Relaxed crystal structures

Cd2Ge2As3P (C2), relaxed in r2SCAN:
{"group": "C2", "cell": {"a": 12.605, "b": 5.947, "c": 5.905, "beta": 117.41}, "sites": [["Cd", "4c", 0.1206, 0, 0.8607], ["Ge", "4c", 0.1235, 0.5126, 0.3778], ["As", "2a", 0, 0.2876, 0], ["As", "4c", 0.2505, 0.261, 0.7242], ["P", "2b", 0, 0.7225, 0.5]]}
